Relaxed structures: R-3m AgScO2(01-12) on Pmc21 ScAlN2(010) [wurtzite (10-10)]

3 cells of AgScO2(01-12) on 4 of ScAlN2(010), with [01-1-1] along [100]; the film is strained by +2.8% and +2.8% in the plane and −2.1% along its normal. The learned potential PET-MAD placed the film on the substrate, for up to three pairs of terminations. DFT then relaxed up to 6 Å on each side of the interface, with the rest of the substrate held and the rest of the film rigid, and the same atoms of each slab alone.

The interface (21 Ag, 32 Al, 64 N, 42 O and 53 Sc atoms), relaxed in r2SCAN+rVV10:
212
Lattice="6.6435 0 0 0 9.8678 0 0 0 53.76" pbc="T T F"
N 3.315 2.862 7.116
N 6.637 2.862 7.116
Sc 3.316 4.903 7.09
Sc 6.638 4.903 7.09
N 3.315 7.796 7.116
N 6.637 7.796 7.116
Sc 3.316 9.837 7.09
Sc 6.638 9.837 7.09
Al 1.654 2.433 7.952
Al 4.976 2.433 7.952
Al 1.654 7.367 7.952
Al 4.976 7.367 7.952
N 1.654 0.511 8.097
N 4.976 0.511 8.097
N 1.654 5.445 8.097
N 4.976 5.445 8.097
N 1.655 2.97 9.767
N 4.977 2.97 9.767
N 1.655 7.904 9.767
N 4.977 7.904 9.767
Al 1.656 4.844 9.887
Al 4.978 4.844 9.887
Al 1.656 9.778 9.887
Al 4.978 9.778 9.887
N 3.317 0.309 10.792
N 6.639 0.309 10.792
Sc 3.318 2.473 10.839
Sc 6.64 2.473 10.839
N 3.317 5.243 10.792
N 6.639 5.243 10.792
Sc 3.318 7.407 10.839
Sc 6.64 7.407 10.839
Sc 0 0.003 12.908
Sc 3.322 0.003 12.908
Sc 0 4.937 12.908
Sc 3.322 4.937 12.908
N 0 2.775 12.956
N 3.322 2.775 12.956
N 0 7.709 12.956
N 3.322 7.709 12.956
Al 1.661 2.375 13.883
Al 4.983 2.375 13.883
Al 1.661 7.309 13.883
Al 4.983 7.309 13.883
N 1.661 0.497 14.002
N 4.983 0.497 14.002
N 1.661 5.431 14.002
N 4.983 5.431 14.002
N 1.661 2.964 15.654
N 4.983 2.964 15.654
N 1.661 7.898 15.654
N 4.983 7.898 15.654
Al 1.661 4.842 15.773
Al 4.983 4.842 15.773
Al 1.661 9.776 15.773
Al 4.983 9.776 15.773
N 0 0.308 16.701
N 3.322 0.308 16.701
Sc 0 2.47 16.748
Sc 3.322 2.47 16.748
N 0 5.242 16.701
N 3.322 5.242 16.701
Sc 0 7.404 16.748
Sc 3.322 7.404 16.748
Sc 0 0.003 18.824
Sc 3.322 0.003 18.824
Sc 0 4.937 18.824
Sc 3.322 4.937 18.824
N 0 2.775 18.872
N 3.322 2.775 18.872
N 0 7.709 18.872
N 3.322 7.709 18.872
Al 1.661 2.375 19.799
Al 4.983 2.375 19.799
Al 1.661 7.309 19.799
Al 4.983 7.309 19.799
N 1.661 0.497 19.918
N 4.983 0.497 19.918
N 1.661 5.431 19.918
N 4.983 5.431 19.918
N 1.661 2.964 21.57
N 4.983 2.964 21.57
N 1.661 7.898 21.57
N 4.983 7.898 21.57
Al 1.661 4.842 21.689
Al 4.983 4.842 21.689
Al 1.661 9.776 21.689
Al 4.983 9.776 21.689
N 0 0.308 22.616
N 3.322 0.308 22.616
N 0 5.242 22.616
N 3.322 5.242 22.616
Sc 0 2.47 22.664
Sc 3.322 2.47 22.664
Sc 0 7.404 22.664
Sc 3.322 7.404 22.664
Sc 0.014 4.944 24.729
Sc 3.319 4.946 24.727
Sc 3.318 9.857 24.726
Sc 0.016 0.001 24.752
N 0.01 2.771 24.764
N 3.301 2.781 24.764
N 0.013 7.721 24.794
N 3.306 7.71 24.779
Al 4.974 2.346 25.633
Al 1.655 2.345 25.713
Al 4.977 7.34 25.676
N 4.975 0.475 25.807
N 1.672 5.456 25.824
N 4.988 5.46 25.795
Al 1.661 7.343 25.772
N 1.688 0.465 25.854
N 4.964 2.966 27.357
N 4.911 7.919 27.449
N 1.603 2.95 27.479
Al 5.028 4.821 27.535
Al 1.63 4.815 27.562
N 1.682 7.89 27.603
Al 4.933 9.842 27.632
Al 1.728 9.819 27.683
N 6.639 0.363 28.423
N 0.012 5.281 28.429
Sc 6.506 2.474 28.545
Sc 3.311 2.66 28.53
N 3.343 5.067 28.537
N 3.386 0.534 28.63
Sc 3.37 7.183 28.563
Sc 6.488 7.462 28.616
O 4.962 6.842 30.071
O 5.133 2.925 30.208
Ag 0.83 0.065 30.445
Ag 0.896 5.516 30.405
Sc 3.994 4.877 30.673
Sc 4.04 1.189 30.921
O 2.645 3.058 31.079
O 5.367 9.662 31.247
Ag 0.472 2.892 31.282
O 2.668 6.424 31.3
Sc 4.157 8.136 31.349
O 2.68 9.54 31.451
O 4.112 4.733 32.824
O 4.025 1.472 33.032
Sc 2.847 3.098 33.335
O 4.07 7.947 33.308
Ag 6.113 4.714 33.402
Sc 2.722 6.342 33.399
Ag 6.056 1.417 33.529
Sc 2.686 9.695 33.472
Ag 6.095 7.996 33.693
O 1.466 1.476 33.906
O 1.498 4.698 33.885
O 1.484 7.999 33.936
O 3.098 3.067 35.469
O 3.098 6.356 35.469
O 3.098 9.645 35.469
Sc 1.835 1.444 36.008
Ag 5.155 3.088 36.007
Sc 1.835 4.733 36.008
Ag 5.155 6.378 36.007
Sc 1.835 8.022 36.008
Ag 5.155 9.667 36.007
O 0.566 3.111 36.547
O 0.566 6.4 36.547
O 0.566 9.69 36.547
O 2.283 1.422 38.067
O 2.283 4.711 38.067
O 2.283 8 38.067
Ag 4.34 1.444 38.606
Sc 1.02 3.088 38.606
Ag 4.34 4.733 38.606
Sc 1.02 6.377 38.606
Ag 4.34 8.022 38.606
Sc 1.02 9.667 38.606
O 6.395 1.466 39.145
O 6.395 4.756 39.145
O 6.395 8.045 39.145
O 1.468 3.067 40.665
O 1.468 6.356 40.665
O 1.468 9.645 40.665
Sc 0.205 1.444 41.204
Ag 3.525 3.088 41.204
Sc 0.205 4.733 41.204
Ag 3.525 6.378 41.204
Sc 0.205 8.022 41.204
Ag 3.525 9.667 41.204
O 5.58 3.111 41.743
O 5.58 6.4 41.743
O 5.58 9.69 41.743
O 0.554 1.455 43.278
O 0.554 4.744 43.278
O 0.554 8.034 43.278
Ag 2.594 1.46 43.726
Ag 2.594 4.75 43.726
Ag 2.594 8.039 43.726
Sc 5.964 3.098 43.805
Sc 5.964 6.388 43.805
Sc 5.964 9.677 43.805
O 4.633 1.457 44.215
O 4.633 4.746 44.215
O 4.633 8.035 44.215
O 6.16 3.102 45.898
O 6.16 6.391 45.898
O 6.16 9.681 45.898
Sc 4.726 1.453 46.222
Ag 1.597 3.1 46.238
Sc 4.726 4.742 46.222
Ag 1.597 6.389 46.238
Sc 4.726 8.032 46.222
Ag 1.597 9.679 46.238
O 3.623 3.101 46.683
O 3.623 6.39 46.683
O 3.623 9.679 46.683

The strained slab of R-3m AgScO2(01-12) alone (21 Ag, 42 O and 21 Sc atoms), relaxed in r2SCAN+rVV10:
84
Lattice="6.6435 0 0 0 9.8678 0 0 0 30.24" pbc="T T F"
O 5.03 3.089 7.045
O 5.03 6.379 7.046
O 5.03 9.668 7.045
Sc 3.93 1.447 7.502
Ag 0.415 3.097 7.488
Sc 3.931 4.736 7.504
Ag 0.414 6.38 7.49
Sc 3.931 8.025 7.502
Ag 0.415 9.667 7.488
O 2.491 3.086 7.825
O 2.492 6.375 7.827
O 2.492 9.663 7.826
O 4.018 1.443 9.51
O 4.018 4.733 9.512
O 4.018 8.022 9.511
Sc 2.69 3.09 9.919
Sc 2.691 6.379 9.919
Sc 2.691 9.668 9.919
Ag 6.057 1.442 10.007
Ag 6.057 4.732 10.008
Ag 6.058 8.022 10.006
O 1.454 1.445 10.448
O 1.454 4.734 10.448
O 1.454 8.024 10.448
O 3.072 3.079 11.982
O 3.072 6.369 11.982
O 3.072 9.658 11.982
Sc 1.809 1.456 12.521
Ag 5.129 3.101 12.52
Sc 1.809 4.745 12.521
Ag 5.129 6.39 12.52
Sc 1.809 8.035 12.521
Ag 5.129 9.68 12.52
O 0.54 3.124 13.059
O 0.54 6.413 13.059
O 0.54 9.702 13.059
O 2.257 1.435 14.58
O 2.257 4.724 14.58
O 2.257 8.013 14.58
Ag 4.314 1.456 15.119
Sc 0.994 3.101 15.119
Ag 4.314 4.746 15.119
Sc 0.994 6.39 15.119
Ag 4.314 8.035 15.119
Sc 0.994 9.679 15.119
O 6.369 1.479 15.658
O 6.369 4.768 15.658
O 6.369 8.058 15.658
O 1.443 3.079 17.178
O 1.443 6.369 17.178
O 1.443 9.658 17.178
Sc 0.18 1.456 17.717
Ag 3.5 3.101 17.717
Sc 0.18 4.745 17.717
Ag 3.5 6.39 17.717
Sc 0.18 8.035 17.717
Ag 3.5 9.68 17.717
O 5.555 3.124 18.256
O 5.555 6.413 18.256
O 5.555 9.702 18.256
O 0.529 1.468 19.791
O 0.529 4.757 19.791
O 0.529 8.046 19.791
Ag 2.568 1.473 20.239
Ag 2.568 4.762 20.239
Ag 2.568 8.052 20.239
Sc 5.938 3.111 20.318
Sc 5.938 6.401 20.318
Sc 5.938 9.69 20.318
O 4.608 1.47 20.728
O 4.608 4.759 20.728
O 4.608 8.048 20.728
O 6.135 3.115 22.411
O 6.135 6.404 22.411
O 6.135 9.694 22.411
Sc 4.7 1.466 22.735
Sc 4.7 4.755 22.735
Sc 4.7 8.045 22.735
Ag 1.571 3.113 22.751
Ag 1.571 6.402 22.751
Ag 1.571 9.691 22.751
O 3.597 3.113 23.195
O 3.597 6.403 23.195
O 3.597 9.692 23.195
